Relaxed surfaces of YO9Sr6Ca2 (P-3m1)

Miller indices refer to the conventional cell with roughly a = 3.5 Å, c = 26.3 Å. A slab's termination, or an adsorbate's site, needn't be the most stable one. Unless it was free, the lattice is the bulk crystal's, which may come from another functional.

A (01-16) slab (10 Ca, 45 O, 30 Sr and 5 Y atoms), relaxed in r2SCAN+rVV10:
90
Lattice="3.5354 0 0 0 31.9921 0 0 0 25.6619" pbc="T T F"
Sr 1.768 26.771 7.499
Sr 1.768 30.38 7.614
Sr 1.768 5.364 7.716
Sr 1.768 9.01 7.686
Sr 1.768 15.975 7.741
Sr 1.768 19.575 7.657
O 0 0.158 7.843
O 0 7.168 7.833
O 0 28.443 7.821
Ca 1.768 1.925 7.905
O 0 10.87 7.868
Ca 1.768 12.547 7.94
O 0 17.919 7.87
Y 1.768 23.255 7.913
O 0 3.531 7.975
O 0 14.242 7.989
O 0 21.812 7.952
O 0 24.832 8.137
O 1.768 19.669 10.243
O 1.768 23.406 10.222
Sr 0 28.496 10.243
O 1.768 30.254 10.249
Sr 0 0.117 10.252
O 1.768 1.927 10.277
Ca 0 3.674 10.298
O 1.768 5.3 10.338
Sr 0 7.137 10.284
O 1.768 8.949 10.261
Sr 0 10.758 10.298
O 1.768 12.622 10.293
Ca 0 14.303 10.333
O 1.768 15.998 10.338
Sr 0 17.763 10.324
Sr 0 21.364 10.368
Y 0 25.022 10.378
O 1.768 26.555 10.42
O 0 25.101 12.749
O 0 0.021 12.825
Sr 1.768 1.923 12.763
O 0 3.686 12.78
Ca 1.768 5.409 12.811
Sr 1.768 8.892 12.842
O 0 10.722 12.831
Sr 1.768 12.551 12.82
O 0 14.395 12.787
O 0 21.423 12.837
Y 1.768 26.718 12.831
Sr 1.768 30.249 12.766
O 0 7.048 12.875
Ca 1.768 16.035 12.851
O 0 17.757 12.882
Sr 1.768 19.521 12.899
Sr 1.768 23.186 12.896
O 0 28.334 12.913
O 1.768 26.88 15.242
Sr 0 0.08 15.294
Sr 0 3.68 15.338
O 1.768 5.445 15.324
Ca 0 7.14 15.329
O 1.768 16.143 15.324
Y 0 28.413 15.284
O 1.768 1.774 15.419
O 1.768 8.822 15.369
Sr 0 10.685 15.364
O 1.768 12.495 15.401
Sr 0 14.306 15.378
Ca 0 17.769 15.364
O 1.768 19.516 15.385
Sr 0 21.326 15.409
O 1.768 23.181 15.412
Sr 0 24.939 15.419
O 1.768 30.029 15.44
O 0 28.604 17.525
O 0 7.202 17.673
Ca 1.768 8.896 17.722
O 0 17.912 17.687
Y 1.768 30.18 17.749
O 0 31.623 17.71
O 0 3.524 17.791
O 0 10.573 17.794
O 0 14.275 17.828
Ca 1.768 19.519 17.756
O 0 21.285 17.819
O 0 24.992 17.84
Sr 1.768 5.469 17.921
Sr 1.768 16.08 17.946
Sr 1.768 1.868 18.005
Sr 1.768 12.433 17.976
Sr 1.768 23.056 18.048
Sr 1.768 26.664 18.163

A (0001) slab (2 Ca, 9 O, 6 Sr and 1 Y atoms), relaxed in r2SCAN+rVV10 with the first 11 atoms held:
18
Lattice="3.5354 0 0 -1.7677 3.0618 0 0 0 39.9645" pbc="T T F"
O 0 0 13.305
Sr 0 2.041 14.826
O 1.768 1.021 16.333
Ca 0 0 17.678
O 0 2.041 19.023
Sr 1.768 1.021 20.534
O 0 0 22.046
Sr 0 2.041 23.558
O 1.768 1.021 25.07
Ca 0 0 26.414
O 0 2.041 27.759
O 1.768 1.021 8.083
Y 0 0 8.787
O 0 2.041 10.301
Sr 1.768 1.021 11.793
Sr 1.768 1.021 29.262
O 0 0 30.8
Sr 0 2.041 32.311
